Relaxed structures: Im-3m Na(110) on P63/mmc Ru(0001)

4 cells of Na(110) on 8 of Ru(0001), with [1-11] along [5-4-10]; the film is strained by +3.8% and −1.7% in the plane and −0.5% along its normal. The learned potential PET-MAD placed the film on the substrate, for up to three pairs of terminations. DFT then relaxed up to 6 Å on each side of the interface, with the rest of the substrate held and the rest of the film rigid, and the same atoms of each slab alone.

The interface (Na16Ru48), relaxed in r2SCAN+rVV10:
64
Lattice="-1.3496 7.0126 0 -6.7479 -2.3375 0 0 0 35.84" pbc="T T F"
Ru -6.747 -0.78 6.883
Ru -4.048 -0.78 6.883
Ru -5.397 1.557 6.883
Ru -2.698 1.557 6.883
Ru -6.747 3.895 6.883
Ru -4.048 3.895 6.883
Ru -1.349 3.895 6.883
Ru -2.698 6.232 6.883
Ru -5.398 -1.558 8.935
Ru -6.748 0.779 8.935
Ru -4.049 0.779 8.935
Ru -1.349 0.779 8.935
Ru -5.398 3.117 8.935
Ru -2.699 3.117 8.935
Ru -4.049 5.455 8.935
Ru -1.349 5.455 8.935
Ru -6.749 -0.78 11.087
Ru -4.049 -0.78 11.087
Ru -5.399 1.557 11.087
Ru -2.7 1.557 11.087
Ru -6.749 3.895 11.087
Ru -4.049 3.895 11.087
Ru -1.35 3.895 11.087
Ru -2.7 6.232 11.087
Ru -5.4 -1.56 13.224
Ru -6.753 0.776 13.222
Ru -4.048 0.779 13.222
Ru -1.351 0.778 13.224
Ru -5.4 3.123 13.224
Ru -2.704 3.117 13.225
Ru -4.048 5.451 13.226
Ru -1.351 5.455 13.226
Ru -6.747 -0.789 15.347
Ru -4.044 -0.785 15.345
Ru -5.398 1.562 15.332
Ru -2.693 1.558 15.349
Ru -1.353 3.896 15.35
Ru -6.749 3.895 15.358
Ru -4.048 3.894 15.366
Ru -2.697 6.232 15.357
Ru -5.38 -1.545 17.387
Ru -6.732 0.771 17.355
Ru -4.064 0.787 17.354
Ru -1.355 0.777 17.396
Ru -5.42 3.096 17.392
Ru -2.692 3.114 17.398
Ru -1.355 5.436 17.397
Ru -4.045 5.473 17.395
Na -3.414 0.414 20.109
Na -7.334 1.184 20.111
Na -4.205 3.934 20.065
Na -7.901 4.667 20.066
Na -5.045 -0.949 23.118
Na -2.004 1.97 23.131
Na -5.715 2.559 23.119
Na -2.681 5.476 23.098
Na -3.539 0.527 26.137
Na -7.25 1.111 26.137
Na -4.214 4.034 26.137
Na -7.925 4.618 26.137
Na -5.057 -0.93 29.077
Na -2.021 1.992 29.077
Na -5.732 2.576 29.077
Na -2.695 5.498 29.077

The strained slab of Im-3m Na(110) alone (Na16), relaxed in r2SCAN+rVV10:
16
Lattice="-1.3496 7.0126 0 -6.7479 -2.3375 0 0 0 22.4" pbc="T T F"
Na -3.573 0.592 6.908
Na -7.284 1.179 6.917
Na -4.248 4.098 6.916
Na -7.96 4.687 6.915
Na -5.092 -0.864 9.69
Na -2.06 2.049 9.689
Na -5.77 2.64 9.691
Na -2.73 5.557 9.691
Na -3.54 0.541 12.643
Na -7.252 1.125 12.643
Na -4.215 4.047 12.643
Na -7.926 4.631 12.643
Na -5.058 -0.916 15.584
Na -2.022 2.006 15.584
Na -5.733 2.59 15.584
Na -2.696 5.512 15.584
